Relaxed structures: Immm V3B4(001) on Pnma NiSi(111)

9 cells of V3B4(001) on 2 of NiSi(111), with [210] along [01-1]; the film is strained by −1.7% and −4.3% in the plane and +1.2% along its normal. The learned potential PET-MAD placed the film on the substrate, for up to three pairs of terminations. DFT then relaxed up to 6 Å on each side of the interface, with the rest of the substrate held and the rest of the film rigid, and the same atoms of each slab alone.

The strained slab of Immm V3B4(001) alone (72 B and 54 V atoms), relaxed in r2SCAN+rVV10:
126
Lattice="-1.8169 6.2264 0 -10.3782 -6.2264 0 0 0 25.6" pbc="T T F"
V -10.126 -5.132 7.044
V -8.022 -3.057 7.044
V -9.982 -0.981 7.044
V -5.917 -0.981 7.044
V -1.852 -0.981 7.044
V -7.878 1.094 7.044
V -3.813 1.094 7.044
V -5.774 3.17 7.044
V -1.708 3.17 7.044
B -10.054 -3.057 7.637
B -5.989 -3.057 7.637
B -7.95 -0.981 7.637
B -3.885 -0.981 7.637
B -9.91 1.094 7.637
B -5.845 1.094 7.637
B -1.78 1.094 7.637
B -3.741 3.17 7.637
B -1.637 5.245 7.637
B -9.073 -4.094 8.59
B -11.034 -2.019 8.59
B -6.969 -2.019 8.59
B -8.93 0.057 8.59
B -4.865 0.057 8.59
B -0.8 0.057 8.59
B -6.825 2.132 8.59
B -2.76 2.132 8.59
B -4.721 4.208 8.59
V -7.041 -4.094 9.484
V -9.002 -2.019 9.484
V -4.937 -2.019 9.484
V -10.962 0.057 9.484
V -6.897 0.057 9.484
V -2.832 0.057 9.484
V -4.793 2.132 9.484
V -0.728 2.132 9.484
V -2.689 4.208 9.484
B -9.074 -4.094 10.339
B -11.034 -2.019 10.339
B -6.969 -2.019 10.339
B -8.93 0.057 10.339
B -4.865 0.057 10.339
B -0.8 0.057 10.339
B -6.826 2.132 10.339
B -2.761 2.132 10.339
B -4.721 4.208 10.339
B -10.054 -3.056 11.287
B -5.989 -3.056 11.287
B -7.95 -0.981 11.287
B -3.885 -0.981 11.287
B -9.91 1.094 11.287
B -5.845 1.095 11.287
B -1.78 1.095 11.287
B -3.741 3.17 11.287
B -1.636 5.245 11.287
V -10.126 -5.132 11.976
V -8.021 -3.057 11.976
V -9.982 -0.981 11.976
V -5.917 -0.981 11.976
V -1.852 -0.981 11.976
V -7.878 1.094 11.976
V -3.813 1.094 11.976
V -5.773 3.17 11.976
V -1.708 3.17 11.976
V -10.055 -3.057 13.619
V -5.99 -3.057 13.619
V -7.951 -0.981 13.619
V -3.886 -0.981 13.619
V -9.911 1.094 13.619
V -5.846 1.094 13.619
V -1.781 1.094 13.619
V -3.742 3.17 13.619
V -1.638 5.245 13.619
B -10.126 -5.133 14.308
B -8.022 -3.058 14.308
B -9.983 -0.982 14.308
B -5.918 -0.982 14.308
B -1.853 -0.982 14.308
B -7.878 1.093 14.308
B -3.813 1.093 14.308
B -5.774 3.169 14.308
B -1.709 3.169 14.308
B -7.042 -4.095 15.251
B -9.003 -2.02 15.251
B -4.938 -2.02 15.251
B -10.963 0.055 15.251
B -6.898 0.055 15.251
B -2.833 0.056 15.251
B -4.794 2.131 15.251
B -0.729 2.131 15.251
B -2.69 4.206 15.251
V -9.074 -4.095 16.087
V -11.035 -2.02 16.087
V -6.97 -2.02 16.087
V -8.93 0.056 16.087
V -4.865 0.056 16.087
V -0.8 0.056 16.087
V -6.826 2.131 16.087
V -2.761 2.131 16.087
V -4.721 4.207 16.087
B -7.042 -4.096 16.99
B -9.003 -2.02 16.99
B -4.938 -2.02 16.99
B -10.963 0.055 16.99
B -6.898 0.055 16.99
B -2.833 0.055 16.99
B -4.794 2.131 16.99
B -0.729 2.131 16.99
B -2.69 4.206 16.99
B -10.127 -5.136 17.968
B -8.023 -3.06 17.968
B -9.983 -0.985 17.968
B -5.918 -0.985 17.968
B -1.853 -0.985 17.968
B -7.879 1.091 17.968
B -3.814 1.091 17.968
B -5.774 3.166 17.968
B -1.709 3.166 17.968
V -10.055 -3.058 18.515
V -5.99 -3.058 18.515
V -7.951 -0.983 18.515
V -3.886 -0.983 18.515
V -9.912 1.093 18.515
V -5.847 1.093 18.515
V -1.782 1.093 18.515
V -3.742 3.168 18.515
V -1.638 5.244 18.515

The interface (72 B, 40 Ni, 40 Si and 54 V atoms), relaxed in r2SCAN+rVV10:
206
Lattice="-1.8169 6.2264 0 -10.3782 -6.2264 0 0 0 38.4" pbc="T T F"
Ni -9.456 0.942 7.099
Ni -3.358 0.942 7.099
Si -7.289 1.406 7.389
Si -1.191 1.406 7.389
Si -9.49 -1.181 7.575
Si -3.392 -1.181 7.575
Si -7.159 -1.802 7.718
Ni -11.68 -0.158 7.708
Ni -5.582 -0.158 7.708
Si -2.879 4.424 7.718
Si -9.272 -4.088 8.045
Ni -11.074 -2.674 7.97
Ni -4.977 -2.674 7.97
Si -4.991 2.139 8.045
Ni -7.065 -3.776 8.907
Ni -2.784 2.45 8.907
Ni -7.956 -0.041 9.116
Ni -1.859 -0.041 9.116
Si -10.022 -5.918 9.867
Si -5.741 0.308 9.867
Ni -10.119 -1.226 10.014
Ni -4.021 -1.226 10.014
Si -5.419 -2.979 10.225
Si -7.876 -2.02 10.229
Si -1.138 3.247 10.225
Si -3.595 4.207 10.229
Ni -9.286 -3.768 10.398
Ni -5.005 2.459 10.398
Si -9.393 0.918 10.587
Si -3.295 0.918 10.587
Ni -7.161 1.245 11.341
Ni -1.063 1.245 11.341
Ni -6.186 -1.236 11.605
Ni -1.905 4.991 11.605
Si -10.043 -0.939 12.312
Si -3.946 -0.939 12.312
Ni -8.334 -2.466 12.523
Ni -4.054 3.76 12.523
Si -9.743 -4.23 12.666
Si -6.086 -3.226 12.726
Si -5.462 1.997 12.666
Si -1.805 3 12.726
Ni -9.312 1.237 12.869
Ni -3.214 1.237 12.869
Si -7.603 -0.291 13.08
Si -1.505 -0.291 13.08
Ni -11.449 0.022 13.808
Ni -5.368 0.007 13.762
Ni -4.351 -2.498 14.077
Ni -10.498 -2.449 14.054
Si -8.289 -2.117 14.829
Si -3.905 4.039 14.792
Ni -6.534 -3.666 15.064
Ni -2.22 2.533 15.077
Si -10.371 -4.431 15.163
Ni -1.439 0.077 15.245
Si -3.713 0.718 15.232
Si -9.775 0.793 15.197
Si -6.122 1.736 15.238
Ni -7.568 0.076 15.383
Si -5.67 -1.505 15.552
Si -1.487 4.763 15.596
Ni -3.493 -1.284 16.279
Ni -9.689 -1.16 16.393
Ni -4.399 2.472 16.452
Ni -8.807 -3.651 16.578
Ni -7.323 -1.835 16.952
Ni -5.465 0.139 17.116
Si -6.62 -3.963 17.408
Si -1.655 -0.441 17.358
Si -2.191 2.909 17.352
Ni -0.495 1.444 17.458
Si -10.406 0.658 17.698
Ni -11.792 -1.088 17.898
Ni -5.305 -2.325 18.189
Si -7.792 -0.151 18.233
Si -9.983 -2.579 18.271
Si -5.636 2.044 18.32
Ni -3.86 3.831 18.406
Si -3.759 -0.528 18.455
V -7.828 -2.45 19.696
V -9.931 -4.599 19.8
V -9.837 -0.401 19.811
V -5.757 -0.317 19.844
V -1.678 -0.346 19.843
V -7.703 1.745 19.789
V -1.565 3.679 19.845
V -3.625 1.7 19.867
V -5.606 3.796 20.036
B -7.916 -4.528 20.495
B -9.882 -2.493 20.473
B -5.829 -2.426 20.515
B -11.856 -0.433 20.533
B -7.794 -0.377 20.473
B -3.711 -0.359 20.588
B -5.676 1.714 20.551
B -1.6 1.676 20.563
B -3.564 3.789 20.559
B -8.894 -3.499 21.404
B -10.864 -1.458 21.43
B -6.822 -1.413 21.425
B -8.765 0.655 21.422
B -2.707 -1.39 21.508
B -0.609 0.644 21.458
B -4.705 0.672 21.474
B -6.686 2.733 21.483
B -2.59 2.724 21.48
V -10.931 -3.505 22.327
V -6.884 -3.495 22.318
V -8.831 -1.426 22.301
V -4.779 -1.408 22.348
V -10.786 0.648 22.32
V -6.738 0.651 22.326
V -2.659 0.66 22.348
V -4.625 2.73 22.35
V -2.507 4.804 22.351
B -8.903 -3.497 23.174
B -10.858 -1.427 23.185
B -6.813 -1.425 23.183
B -2.731 -1.413 23.22
B -8.762 0.65 23.178
B -4.702 0.657 23.207
B -0.623 0.652 23.2
B -6.668 2.726 23.207
B -2.586 2.733 23.209
B -7.925 -4.535 24.13
B -9.88 -2.462 24.134
B -5.829 -2.457 24.143
B -11.839 -0.388 24.142
B -7.785 -0.384 24.135
B -1.607 1.69 24.149
B -3.718 -0.38 24.156
B -5.682 1.691 24.151
B -3.57 3.767 24.158
V -9.957 -4.535 24.829
V -7.853 -2.46 24.829
V -9.813 -0.384 24.829
V -5.748 -0.384 24.829
V -1.683 -0.384 24.829
V -7.709 1.691 24.829
V -3.644 1.691 24.829
V -5.604 3.767 24.829
V -1.539 3.767 24.829
V -7.926 -4.535 26.473
V -9.886 -2.46 26.473
V -5.821 -2.46 26.473
V -11.847 -0.384 26.473
V -7.782 -0.384 26.473
V -3.717 -0.384 26.473
V -5.678 1.691 26.473
V -1.612 1.691 26.473
V -3.573 3.766 26.473
B -9.958 -4.536 27.162
B -7.853 -2.461 27.162
B -9.814 -0.385 27.162
B -5.749 -0.385 27.162
B -1.684 -0.385 27.162
B -7.71 1.69 27.162
B -3.644 1.69 27.162
B -5.605 3.766 27.162
B -1.54 3.766 27.162
B -10.938 -3.498 28.105
B -6.873 -3.498 28.105
B -8.834 -1.423 28.105
B -4.769 -1.423 28.105
B -10.794 0.652 28.105
B -6.729 0.652 28.105
B -2.664 0.652 28.105
B -4.625 2.728 28.105
B -2.521 4.803 28.105
V -8.905 -3.498 28.941
V -10.866 -1.423 28.941
V -6.801 -1.423 28.941
V -2.736 -1.423 28.941
V -8.761 0.653 28.941
V -4.696 0.653 28.941
V -0.631 0.653 28.941
V -6.657 2.728 28.941
V -2.592 2.728 28.941
B -10.938 -3.499 29.844
B -6.873 -3.499 29.844
B -8.834 -1.423 29.844
B -4.769 -1.423 29.844
B -10.795 0.652 29.844
B -6.73 0.652 29.844
B -2.665 0.652 29.844
B -4.625 2.728 29.844
B -2.521 4.803 29.844
B -9.958 -4.539 30.822
B -7.854 -2.463 30.822
B -9.814 -0.388 30.822
B -5.749 -0.388 30.822
B -1.684 -0.388 30.822
B -7.71 1.687 30.822
B -3.645 1.688 30.822
B -5.606 3.763 30.822
B -1.54 3.763 30.822
V -7.926 -4.537 31.369
V -9.887 -2.461 31.369
V -5.822 -2.461 31.369
V -11.847 -0.386 31.369
V -7.782 -0.386 31.369
V -3.717 -0.386 31.369
V -5.678 1.69 31.369
V -1.613 1.69 31.369
V -3.573 3.765 31.369

The interface (72 B, 40 Ni, 40 Si and 54 V atoms), relaxed in r2SCAN+rVV10:
206
Lattice="-1.8169 6.2264 0 -10.3782 -6.2264 0 0 0 38.4" pbc="T T F"
Ni -8.777 -2.72 6.923
Ni -4.497 3.507 6.923
Ni -9.526 1.095 7.32
Ni -3.429 1.095 7.32
Si -7.372 1.474 7.683
Si -1.274 1.474 7.683
Si -7.139 -1.815 8.037
Si -9.616 -0.974 7.983
Si -3.518 -0.974 7.983
Si -2.858 4.412 8.037
Ni -11.773 -0.115 8.051
Ni -5.676 -0.114 8.051
Ni -11.08 -2.628 8.339
Ni -4.982 -2.628 8.339
Si -9.352 -4.158 8.475
Si -5.072 2.069 8.475
Ni -7.066 -3.778 9.276
Ni -2.785 2.448 9.276
Ni -7.985 -0.042 9.404
Ni -1.888 -0.042 9.404
Si -10.041 -5.943 10.241
Si -5.761 0.284 10.241
Ni -10.118 -1.222 10.38
Ni -4.02 -1.222 10.38
Si -5.418 -2.979 10.576
Si -7.874 -2.006 10.569
Si -1.138 3.248 10.576
Si -3.593 4.221 10.569
Ni -9.283 -3.766 10.749
Ni -5.003 2.46 10.749
Si -9.387 0.916 10.939
Si -3.289 0.916 10.939
Ni -7.167 1.246 11.695
Ni -1.069 1.246 11.695
Ni -6.188 -1.239 11.963
Ni -1.907 4.987 11.963
Si -10.043 -0.939 12.668
Si -3.946 -0.939 12.668
Ni -8.334 -2.466 12.88
Ni -4.054 3.76 12.88
Si -9.743 -4.23 13.023
Si -5.462 1.997 13.023
Si -6.086 -3.226 13.082
Si -1.805 3 13.082
Ni -9.312 1.237 13.225
Ni -3.214 1.237 13.225
Si -7.63 -0.324 13.446
Si -1.519 -0.292 13.399
Ni -11.459 0.016 14.167
Ni -5.353 0 14.152
Ni -4.383 -2.49 14.409
Ni -10.496 -2.437 14.426
Si -3.947 4.181 15.131
Si -8.296 -2.282 15.262
Ni -2.22 2.601 15.354
Si -10.328 -4.434 15.511
Si -3.718 0.981 15.467
Si -6.19 1.727 15.493
Ni -6.551 -3.764 15.566
Ni -1.486 0.073 15.611
Si -9.796 0.649 15.642
Ni -7.581 -0.054 15.686
Si -5.865 -1.584 15.815
Si -1.559 4.766 15.992
Ni -3.657 -0.98 16.468
Ni -9.712 -1.361 16.834
Ni -4.677 2.834 16.81
Ni -8.655 -3.868 17.047
Ni -0.723 1.31 17.552
Si -2.493 2.966 17.621
Ni -6.773 1.384 17.652
Ni -5.769 -0.905 17.887
Si -7.945 -0.619 17.929
Si -4.498 0.91 17.852
Si -6.517 -3.333 18.081
Si -2.141 -0.084 18.315
Ni -1.601 4.955 18.266
Si -10.249 0.438 18.41
Si -10.176 -3.271 18.512
Si -3.955 -2.027 18.476
V -1.84 2.415 19.942
V -10.301 -5.802 20.044
V -8.142 -3.766 19.985
V -6.099 -1.758 20.045
V -3.984 0.253 20.046
V -8.019 0.42 20.02
V -5.91 2.324 19.972
V -3.792 4.407 19.985
V -10.107 -1.617 20.072
B -10.184 -3.739 20.691
B -4.044 -1.8 20.725
B -8.097 -1.696 20.737
B -1.945 0.309 20.69
B -10.054 0.419 20.71
B -7.94 2.438 20.745
B -3.891 2.365 20.703
B -1.766 4.53 20.676
B -6.005 0.306 20.763
B -9.223 -4.797 21.63
B -11.187 -2.741 21.616
B -9.067 -0.643 21.648
B -2.901 1.361 21.614
B -4.864 3.413 21.626
B -2.767 5.524 21.617
B -7.121 -2.756 21.653
B -5.021 -0.739 21.654
B -6.965 1.384 21.652
V -5.082 -2.782 22.526
V -9.152 -2.749 22.514
V -11.11 -0.676 22.513
V -7.048 -0.689 22.535
V -2.976 -0.715 22.501
V -9.004 1.4 22.519
V -4.933 1.366 22.517
V -0.876 1.386 22.503
V -2.832 3.451 22.511
B -9.223 -4.83 23.372
B -11.184 -2.762 23.368
B -7.117 -2.763 23.389
B -9.079 -0.68 23.384
B -5.009 -0.704 23.387
B -6.97 1.381 23.389
B -2.904 1.374 23.367
B -4.863 3.449 23.373
B -2.764 5.532 23.368
B -10.205 -3.802 24.321
B -8.1 -1.727 24.332
B -4.026 -1.736 24.328
B -5.989 0.342 24.332
B -1.925 0.344 24.32
B -10.06 0.352 24.326
B -7.953 2.421 24.333
B -3.882 2.417 24.321
B -1.784 4.497 24.32
V -10.272 -5.881 25.011
V -8.167 -3.806 25.011
V -10.128 -1.73 25.011
V -6.063 -1.73 25.011
V -8.024 0.345 25.011
V -3.959 0.345 25.011
V -5.919 2.421 25.011
V -1.854 2.421 25.011
V -3.815 4.496 25.011
V -10.201 -3.806 26.654
V -8.097 -1.73 26.654
V -4.032 -1.73 26.654
V -10.057 0.345 26.654
V -5.992 0.345 26.654
V -1.927 0.345 26.654
V -7.953 2.42 26.654
V -3.888 2.42 26.654
V -1.784 4.496 26.654
B -10.272 -5.882 27.344
B -8.168 -3.807 27.344
B -10.129 -1.731 27.344
B -6.064 -1.731 27.344
B -8.024 0.344 27.344
B -3.959 0.344 27.344
B -5.92 2.42 27.344
B -1.855 2.42 27.344
B -3.816 4.495 27.344
B -9.149 -2.769 28.287
B -5.084 -2.769 28.287
B -11.109 -0.694 28.287
B -7.044 -0.694 28.287
B -2.979 -0.694 28.287
B -9.005 1.382 28.287
B -4.94 1.382 28.287
B -0.875 1.382 28.287
B -2.835 3.457 28.287
V -9.22 -4.844 29.122
V -11.181 -2.769 29.122
V -7.115 -2.769 29.122
V -9.076 -0.693 29.122
V -5.011 -0.693 29.122
V -6.972 1.382 29.122
V -2.907 1.382 29.122
V -4.867 3.458 29.122
V -2.763 5.533 29.122
B -9.149 -2.769 30.025
B -5.084 -2.769 30.025
B -11.11 -0.694 30.025
B -7.044 -0.694 30.025
B -2.979 -0.694 30.025
B -9.005 1.382 30.025
B -4.94 1.382 30.025
B -0.875 1.382 30.025
B -2.836 3.457 30.025
B -10.273 -5.885 31.003
B -8.168 -3.809 31.003
B -10.129 -1.734 31.003
B -6.064 -1.734 31.003
B -8.025 0.341 31.003
B -3.96 0.342 31.003
B -5.92 2.417 31.003
B -1.855 2.417 31.003
B -3.816 4.492 31.003
V -10.201 -3.807 31.551
V -8.097 -1.732 31.551
V -4.032 -1.732 31.551
V -10.058 0.344 31.551
V -5.993 0.344 31.551
V -1.928 0.344 31.551
V -7.953 2.419 31.551
V -3.888 2.419 31.551
V -1.784 4.495 31.551
